Relaxed structures from a DFT study of these cases:
- Sb in place of one Si atom in the top plane of the Si-terminated CoSi2(111) surface
- Sb in place of one Si atom 1.5 Å below the Si-terminated CoSi2(111) surface
- Sb in place of one Si atom 4.5 Å below the Si-terminated CoSi2(111) surface
- Sb in place of one Si atom 6.1 Å below the Si-terminated CoSi2(111) surface

They can include metastable forms, forms that only their symmetry keeps from distorting, and reference structures, such as a clean host or a free molecule. Many lattices were held, and may come from another functional. Learned potentials proposed many of the starting structures, and made any amorphous part.

A slab (16 Co, 1 Sb and 31 Si atoms), relaxed in rev-vdW-DF2 with the first 12 atoms held:
48
Lattice="7.5604 0 0 -3.7802 6.5475 0 0 0 24.3" pbc="T T F"
Si 0 2.183 5.5
Si 3.78 2.183 5.5
Si -1.89 5.456 5.5
Si 1.89 5.456 5.5
Co 1.89 1.091 6.272
Co 5.67 1.091 6.272
Co 0 4.365 6.272
Co 3.78 4.365 6.272
Si 0 0 7.043
Si 3.78 0 7.043
Si -1.89 3.274 7.043
Si 1.89 3.274 7.043
Si 1.893 1.09 8.563
Si 5.668 1.089 8.563
Si 0 4.368 8.563
Si 3.78 4.365 8.565
Co 3.78 0 9.355
Co 1.892 3.274 9.367
Co 5.669 3.274 9.367
Co 3.78 6.546 9.367
Si 0 2.182 10.128
Si 3.78 2.177 10.136
Si -1.886 5.459 10.136
Si 1.886 5.459 10.136
Si 0 0 11.68
Si 3.781 0 11.658
Si -1.889 3.273 11.68
Si 1.89 3.273 11.68
Co 0.001 2.182 12.441
Co 3.781 2.18 12.452
Co -1.887 5.457 12.452
Co 1.888 5.457 12.452
Si 1.887 1.093 13.233
Si 5.674 1.093 13.232
Si 0.001 4.361 13.233
Si 3.781 4.365 13.223
Si 0.001 2.182 14.751
Si 3.781 2.174 14.754
Si -1.882 5.46 14.754
Si 1.884 5.46 14.754
Co 1.877 1.099 15.545
Co 5.686 1.099 15.545
Co 0.001 4.349 15.545
Co 3.781 4.365 15.53
Si 1.903 3.28 16.16
Si 5.66 3.28 16.16
Si 3.781 6.534 16.16
Sb 3.782 0 16.789

A slab (16 Co, 1 Sb and 31 Si atoms), relaxed in rev-vdW-DF2 with the first 12 atoms held:
48
Lattice="7.5604 0 0 -3.7802 6.5475 0 0 0 24.3" pbc="T T F"
Si 0 2.183 5.5
Si 3.78 2.183 5.5
Si -1.89 5.456 5.5
Si 1.89 5.456 5.5
Co 1.89 1.091 6.272
Co 5.67 1.091 6.272
Co 0 4.365 6.272
Co 3.78 4.365 6.272
Si 0 0 7.043
Si 3.78 0 7.043
Si -1.89 3.274 7.043
Si 1.89 3.274 7.043
Si 1.89 1.092 8.566
Si 5.67 1.091 8.565
Si 0.001 4.364 8.566
Si 3.779 4.364 8.566
Co 3.784 0.002 9.359
Co 7.556 0.002 9.359
Co 1.89 3.273 9.367
Co 5.67 3.269 9.359
Si -0.004 2.18 10.144
Si 3.784 2.179 10.144
Si -1.89 5.456 10.108
Si 1.89 5.46 10.144
Si 3.786 0.002 11.672
Si 7.554 0.002 11.672
Si 1.889 3.272 11.662
Si 5.67 3.265 11.673
Co -1.89 5.455 12.378
Co -0.006 2.178 12.467
Co 3.785 2.178 12.467
Co 1.89 5.461 12.466
Si 1.89 1.166 13.238
Si 0.066 4.325 13.238
Si 3.713 4.325 13.238
Si 5.67 1.089 13.266
Si -0.001 2.179 14.806
Si 3.78 2.179 14.806
Sb -1.891 5.454 14.815
Si 1.89 5.454 14.806
Co 5.67 1.088 15.569
Co 1.889 1.163 15.663
Co 0.064 4.325 15.663
Co 3.715 4.325 15.663
Si 3.856 0.041 16.396
Si 7.484 0.041 16.396
Si 5.67 3.183 16.396
Si 1.889 3.271 16.373

A slab (16 Co, 1 Sb and 31 Si atoms), relaxed in rev-vdW-DF2 with the first 12 atoms held:
48
Lattice="7.5604 0 0 -3.7802 6.5475 0 0 0 24.3" pbc="T T F"
Si 0 2.183 5.5
Si 3.78 2.183 5.5
Si -1.89 5.456 5.5
Si 1.89 5.456 5.5
Co 1.89 1.091 6.272
Co 5.67 1.091 6.272
Co 0 4.365 6.272
Co 3.78 4.365 6.272
Si 0 0 7.043
Si 3.78 0 7.043
Si -1.89 3.274 7.043
Si 1.89 3.274 7.043
Si 1.89 1.084 8.554
Si 5.67 1.091 8.567
Si -0.006 4.369 8.554
Si 3.787 4.369 8.554
Co 1.89 3.274 9.336
Co -1.89 3.296 9.383
Co -3.761 6.537 9.383
Co -0.019 6.537 9.383
Si -0.001 2.182 10.098
Si 3.782 2.182 10.098
Si 1.89 5.458 10.098
Si -1.89 5.456 10.23
Si 1.89 3.274 11.637
Si -1.89 3.296 11.692
Si -3.761 6.537 11.692
Si -0.019 6.537 11.692
Co 0.025 2.197 12.397
Co 3.755 2.197 12.397
Co 1.89 5.428 12.396
Co -1.89 5.456 12.618
Si 5.67 1.091 13.093
Si 1.89 1.097 13.215
Si 0.005 4.362 13.215
Si 3.775 4.362 13.215
Si 0.038 2.205 14.677
Si 3.742 2.205 14.677
Si 1.89 5.413 14.677
Co 5.67 1.092 15.36
Co 1.89 1.041 15.544
Co -0.044 4.391 15.544
Co 3.824 4.391 15.544
Si 3.885 0.061 15.988
Si 7.456 0.061 15.988
Si 5.67 3.154 15.988
Si 1.89 3.274 16.142
Sb -1.89 5.456 17.419

A slab (16 Co, 1 Sb and 31 Si atoms), relaxed in rev-vdW-DF2 with the first 12 atoms held:
48
Lattice="7.5604 0 0 -3.7802 6.5475 0 0 0 24.3" pbc="T T F"
Si 0 2.183 5.5
Si 3.78 2.183 5.5
Si -1.89 5.456 5.5
Si 1.89 5.456 5.5
Co 1.89 1.091 6.272
Co 5.67 1.091 6.272
Co 0 4.365 6.272
Co 3.78 4.365 6.272
Si 0 0 7.043
Si 3.78 0 7.043
Si -1.89 3.274 7.043
Si 1.89 3.274 7.043
Si 1.898 1.095 8.564
Si 5.663 1.095 8.564
Si 0 4.365 8.555
Si 3.78 4.356 8.564
Co 0 0 9.306
Co 3.78 0.011 9.382
Co 1.9 3.268 9.382
Co 5.66 3.268 9.382
Si 0 2.259 10.133
Si -1.824 5.418 10.133
Si 1.824 5.418 10.133
Si 3.78 2.182 10.172
Si -1.89 3.273 11.713
Si 1.89 3.273 11.714
Sb -3.78 6.547 11.724
Si 0 6.547 11.713
Co 3.781 2.182 12.488
Co 0 2.27 12.558
Co -1.814 5.412 12.558
Co 1.814 5.412 12.558
Si 1.954 1.127 13.382
Si 5.607 1.127 13.382
Si 3.78 4.291 13.382
Si 0 4.364 13.417
Si 0 2.193 14.878
Si 3.78 2.182 14.882
Si -1.881 5.45 14.878
Si 1.88 5.45 14.878
Co 1.89 1.091 15.655
Co 5.67 1.091 15.655
Co 0 4.365 15.72
Co 3.78 4.364 15.655
Si 0 0 16.347
Si 3.78 0.006 16.375
Si 1.896 3.27 16.375
Si 5.664 3.27 16.375

A slab (16 Co, 1 Sb and 31 Si atoms), relaxed in rev-vdW-DF2 with the first 12 atoms held:
48
Lattice="7.5604 0 0 -3.7802 6.5475 0 0 0 24.3" pbc="T T F"
Si 0 2.183 5.5
Si 3.78 2.183 5.5
Si -1.89 5.456 5.5
Si 1.89 5.456 5.5
Co 1.89 1.091 6.272
Co 5.67 1.091 6.272
Co 0 4.365 6.272
Co 3.78 4.365 6.272
Si 0 0 7.043
Si 3.78 0 7.043
Si -1.89 3.274 7.043
Si 1.89 3.274 7.043
Si 1.89 1.091 8.541
Si 5.671 1.161 8.54
Si -0.06 4.33 8.54
Si 3.841 4.33 8.54
Co 0.069 0.04 9.373
Co 3.712 0.039 9.373
Co 1.89 3.194 9.373
Co -1.89 3.274 9.43
Si 0 2.183 10.207
Si 3.781 2.183 10.208
Si -1.89 5.455 10.208
Sb 1.891 5.456 10.213
Si -1.89 3.273 11.745
Si 0.064 0.036 11.799
Si 3.716 0.036 11.799
Si 1.89 3.199 11.799
Co -0.013 2.189 12.537
Co 3.793 2.189 12.537
Co -1.89 5.441 12.537
Co 1.89 5.456 12.64
Si 1.89 1.091 13.355
Si 5.671 1.1 13.362
Si -0.008 4.36 13.362
Si 3.788 4.36 13.362
Si -0.007 2.186 14.869
Si 3.786 2.185 14.869
Si -1.891 5.449 14.869
Si 1.889 5.455 14.914
Co 1.889 1.091 15.638
Co 5.67 1.095 15.666
Co -0.005 4.362 15.666
Co 3.783 4.362 15.666
Si 0.006 0.003 16.349
Si 1.889 3.265 16.349
Si 3.772 0.003 16.35
Si 5.669 3.273 16.362
